Sc2BiAsO6 (R3m)

Sc2BiAsO6 was modelled from ScAsO3 (R3m; itself a constructed crystal) by replacing 50% of the As by P in an ordered pattern, then replacing P by Bi.

We optimised the atoms and lattice with plane-wave r2SCAN in our DFT code, keeping the symmetry. We then ran the hybrid HSE06 (our DFT code) on the result. For comparison we relaxed it with PBEsol (our DFT code).

Computing times, on virtual CPUs of a shared AMD EPYC server
Method | k-points | One run
r2SCAN (our DFT code) | 5×5×5 | 36 s on 1 CPU
PBEsol (our DFT code) | 5×5×5 | 22 s on 1 CPU
r2SCAN+D3(BJ) (our DFT code) | 5×5×5 | 20 s on 1 CPU
MS-B86bl (VASP) | 5×5×5 | not given
DSH (VASP) | 3×3×3 | not given
HSE06 (our DFT code) | 3×3×3 | 44 s on 1 CPU
HSE06+BSE (VASP) | 6×6×6 | not given
One run is the wall time to compute the 10-atom cell from scratch, at fixed geometry with those k-points, plus any analysis of its bands, orbitals and charges, which differs between methods. One run of DSH (VASP) leaves out the run for its permittivity. Semilocal runs correct the energies, forces and stresses of HSE06 (our DFT code) for a coarse k-mesh, and a single run's time leaves them out. The time of a method with +BSE in its name includes its semilocal bands and screening, but not the run whose gap it borrows.

Spin-orbit coupling is left out of the properties listed below, though the crystal holds Bi. The HSE06 k-mesh is coarse, which can put its gap about 0.05 eV off.

Property | Method and value
Band gap (eV) | r2SCAN gives 3.86, HSE06 gives 4.85, PBEsol gives 3.25
Formation energy (eV/atom) | r2SCAN gives −2.526, PBEsol gives −2.388
Volume per atom (Å³) | r2SCAN gives 14.70, PBEsol gives 14.48
Mean static permittivity | r2SCAN gives 12.5, PBEsol gives 14.4
Bulk modulus (GPa) | PBEsol gives 89
Harmonic-mean electron mass (m_e) | r2SCAN gives 0.698, HSE06 gives 0.654, PBEsol gives 0.687

In r2SCAN the gap is indirect; the valence edge is mainly O p. Excitons were added by the Bethe-Salpeter equation (HSE06+BSE, in VASP), on PBEsol bands moved rigidly to the gap of HSE06. In tests, such excitons' binding energies lay up to 35% above those of published calculations. The ions are held still. In a polar crystal their screening weakens the real binding, at times severalfold if it is well under 1 eV. The equation's k-mesh and limited bands can put its refractive index 5% off, or 10% near the absorption edge. HSE06's gap is often 1 to 3 eV too narrow in a wide-gap crystal, and about 1 eV in a thin film, which puts the excitons too low by as much, and an index up to 15% too high. In HSE06+BSE, the lowest direct exciton's binding energy is 0.51 eV, the lowest bright exciton's energy is 4.72 eV and the mean refractive index at 589 nm is 2.19. The binding energy counts from the smallest direct gap, and that exciton is bright.

At 0 K, r2SCAN finds no imaginary vibration at the zone centre, though PBEsol finds it unstable, with imaginary vibration at the zone centre (down to 39i cm⁻¹).

data_Sc2BiAsO6
_symmetry_space_group_name_H-M 'R3m'
_symmetry_Int_Tables_number 160
_cell_length_a 5.81
_cell_length_b 5.81
_cell_length_c 15.085
_cell_angle_alpha 90
_cell_angle_beta 90
_cell_angle_gamma 120
loop_
_atom_site_label
_atom_site_fract_x
_atom_site_fract_y
_atom_site_fract_z
O1 0.5135 0.027 0.2269
O2 0.1853 0.3705 0.0571
Sc1 0 0 0.9937
Sc2 0 0 0.5077
Bi1 0 0 0.7963
As1 0 0 0.3213

Sc has 6 O at 1.98 to 2.31 Å; Bi has 3 O at 2.13 Å; As has 3 O at 1.82 Å.